Relaxed structures: P4/nmm BiOCl(001) on F-43m GaP(110)

4 cells of BiOCl(001) on 3 of GaP(110), with [110] along [001]; the film is strained by +4.7% and −1.3% in the plane and −1.8% along its normal. The learned potential PET-MAD placed the film on the substrate, for up to three pairs of terminations. DFT then relaxed up to 6 Å on each side of the interface, with the rest of the substrate held and the rest of the film rigid, and the same atoms of each slab alone.

The interface (24 Bi, 24 Cl, 30 Ga, 24 O and 30 P atoms), relaxed in r2SCAN+rVV10:
132
Lattice="0 5.4344 0 -11.5282 0 0 0 0 53.76" pbc="T T F"
P -7.692 1.202 6.811
P -3.849 1.202 6.811
P -0.006 1.202 6.811
Ga -9.613 2.338 7.411
Ga -5.77 2.338 7.411
Ga -1.927 2.338 7.411
Ga -7.686 0.001 8.861
Ga -3.843 0.001 8.861
Ga -0.001 0.001 8.861
P -9.609 4.078 8.947
P -5.766 4.078 8.947
P -1.923 4.078 8.947
P -7.686 1.336 10.838
P -3.843 1.336 10.838
P -0.001 1.336 10.838
Ga -9.606 2.704 10.875
Ga -5.763 2.704 10.875
Ga -1.92 2.704 10.875
Ga -7.685 0 12.774
Ga -3.843 0 12.774
Ga 0 0 12.774
P -9.607 4.076 12.774
P -5.764 4.076 12.774
P -1.921 4.076 12.774
P -7.685 1.359 14.695
P -3.843 1.359 14.695
P 0 1.359 14.695
Ga -9.607 2.717 14.695
Ga -5.764 2.717 14.695
Ga -1.921 2.717 14.695
Ga -7.685 0 16.616
Ga -3.843 0 16.616
Ga 0 0 16.616
P -9.607 4.076 16.616
P -5.764 4.076 16.616
P -1.921 4.076 16.616
P -7.685 1.359 18.538
P -3.843 1.359 18.538
P 0 1.359 18.538
Ga -9.607 2.717 18.538
Ga -5.764 2.717 18.538
Ga -1.921 2.717 18.538
Ga -7.684 5.423 20.441
Ga -3.843 5.428 20.448
Ga -0.001 5.422 20.44
P -9.607 4.057 20.472
P -5.765 4.06 20.472
P -1.92 4.06 20.472
P -7.685 1.36 22.374
P -3.843 1.394 22.367
P -0.001 1.357 22.374
Ga -9.608 2.713 22.435
Ga -1.913 2.737 22.45
Ga -5.772 2.739 22.45
Ga -11.522 5.046 23.904
Ga -7.695 5.05 23.904
Ga -3.841 5.105 23.907
P -9.607 3.882 24.487
P -5.751 3.947 24.483
P -1.936 3.941 24.485
Cl -3.794 0.05 27.362
Cl -9.545 0.066 27.46
Cl -6.758 2.639 27.479
Cl -0.812 2.643 27.471
Bi -6.685 0.004 28.783
Bi -0.89 0.003 28.783
Bi -9.552 2.691 28.765
Bi -3.789 2.697 28.767
O -10.992 1.343 30.01
O -8.111 1.343 30.012
O -5.22 1.347 29.982
O -2.353 1.347 29.98
O -10.995 4.072 30.009
O -8.109 4.071 30.011
O -5.219 4.063 29.985
O -2.354 4.064 29.983
Bi -6.673 2.719 31.22
Bi -0.903 2.718 31.218
Bi -9.551 5.414 31.238
Bi -3.788 5.414 31.217
Cl -9.551 2.706 32.531
Cl -3.787 2.706 32.531
Cl -6.669 5.423 32.531
Cl -0.905 5.423 32.531
Cl -6.67 2.706 34.661
Cl -0.906 2.706 34.661
Cl -9.552 5.423 34.661
Cl -3.788 5.423 34.661
Bi -9.554 2.704 35.973
Bi -3.79 2.704 35.973
Bi -6.672 5.421 35.973
Bi -0.908 5.421 35.973
O -10.996 1.346 37.205
O -8.111 1.345 37.206
O -5.232 1.346 37.205
O -2.347 1.345 37.206
O -10.994 4.062 37.206
O -8.114 4.063 37.205
O -5.229 4.062 37.206
O -2.35 4.063 37.205
Bi -6.667 2.707 38.438
Bi -0.903 2.707 38.438
Bi -9.549 5.424 38.438
Bi -3.785 5.424 38.438
Cl -9.551 2.706 39.75
Cl -3.787 2.706 39.75
Cl -6.669 5.423 39.75
Cl -0.905 5.423 39.75
Cl -6.67 2.706 41.88
Cl -0.906 2.706 41.88
Cl -9.552 5.423 41.88
Cl -3.788 5.423 41.88
Bi -9.563 2.709 43.196
Bi -3.799 2.709 43.196
Bi -6.681 5.426 43.196
Bi -0.917 5.426 43.196
O -11 1.348 44.419
O -8.116 1.349 44.419
O -5.236 1.348 44.419
O -2.352 1.349 44.419
O -10.998 4.066 44.419
O -8.118 4.066 44.419
O -5.234 4.066 44.419
O -2.354 4.066 44.419
Bi -6.678 2.706 45.643
Bi -0.914 2.706 45.643
Bi -9.56 5.423 45.643
Bi -3.796 5.423 45.643
Cl -9.553 2.712 46.996
Cl -3.789 2.712 46.996
Cl -6.671 5.429 46.996
Cl -0.907 5.429 46.996

The strained slab of P4/nmm BiOCl(001) alone (24 Bi, 24 Cl and 24 O atoms), relaxed in r2SCAN+rVV10:
72
Lattice="0 5.4344 0 -11.5282 0 0 0 0 33.6" pbc="T T F"
Cl -6.665 2.708 7.01
Cl -0.9 2.71 7.008
Cl -9.547 5.426 7.007
Cl -3.782 5.426 7.009
Bi -9.55 2.707 8.361
Bi -3.786 2.708 8.36
Bi -6.669 5.425 8.361
Bi -0.903 5.426 8.36
O -10.991 1.349 9.586
O -8.11 1.349 9.589
O -5.226 1.349 9.585
O -2.346 1.349 9.588
O -10.992 4.066 9.588
O -8.109 4.066 9.586
O -5.229 4.066 9.587
O -2.343 4.066 9.584
Bi -6.671 2.709 10.809
Bi -0.907 2.71 10.81
Bi -9.553 5.427 10.81
Bi -3.789 5.426 10.809
Cl -9.546 2.707 12.128
Cl -3.782 2.707 12.128
Cl -6.664 5.424 12.128
Cl -0.9 5.424 12.128
Cl -6.665 2.706 14.258
Cl -0.9 2.706 14.258
Cl -9.547 5.424 14.258
Cl -3.783 5.424 14.258
Bi -9.549 2.704 15.57
Bi -3.785 2.704 15.57
Bi -6.667 5.421 15.57
Bi -0.903 5.421 15.57
O -10.991 1.346 16.802
O -8.106 1.346 16.803
O -5.227 1.346 16.802
O -2.342 1.346 16.803
O -10.988 4.063 16.803
O -8.109 4.063 16.802
O -5.224 4.063 16.803
O -2.345 4.063 16.802
Bi -6.662 2.707 18.035
Bi -0.898 2.707 18.035
Bi -9.544 5.424 18.035
Bi -3.78 5.424 18.035
Cl -9.546 2.707 19.346
Cl -3.782 2.707 19.346
Cl -6.664 5.424 19.346
Cl -0.9 5.424 19.346
Cl -6.665 2.706 21.476
Cl -0.9 2.706 21.476
Cl -9.547 5.424 21.476
Cl -3.783 5.424 21.476
Bi -9.558 2.709 22.793
Bi -3.794 2.709 22.793
Bi -6.676 5.426 22.793
Bi -0.912 5.426 22.793
O -10.994 1.349 24.015
O -8.111 1.349 24.015
O -5.23 1.349 24.015
O -2.347 1.349 24.015
O -10.993 4.066 24.015
O -8.112 4.066 24.015
O -5.229 4.066 24.015
O -2.348 4.066 24.015
Bi -6.673 2.706 25.24
Bi -0.909 2.706 25.24
Bi -9.555 5.424 25.24
Bi -3.791 5.424 25.24
Cl -9.548 2.712 26.593
Cl -3.784 2.712 26.593
Cl -6.666 5.43 26.593
Cl -0.902 5.43 26.593
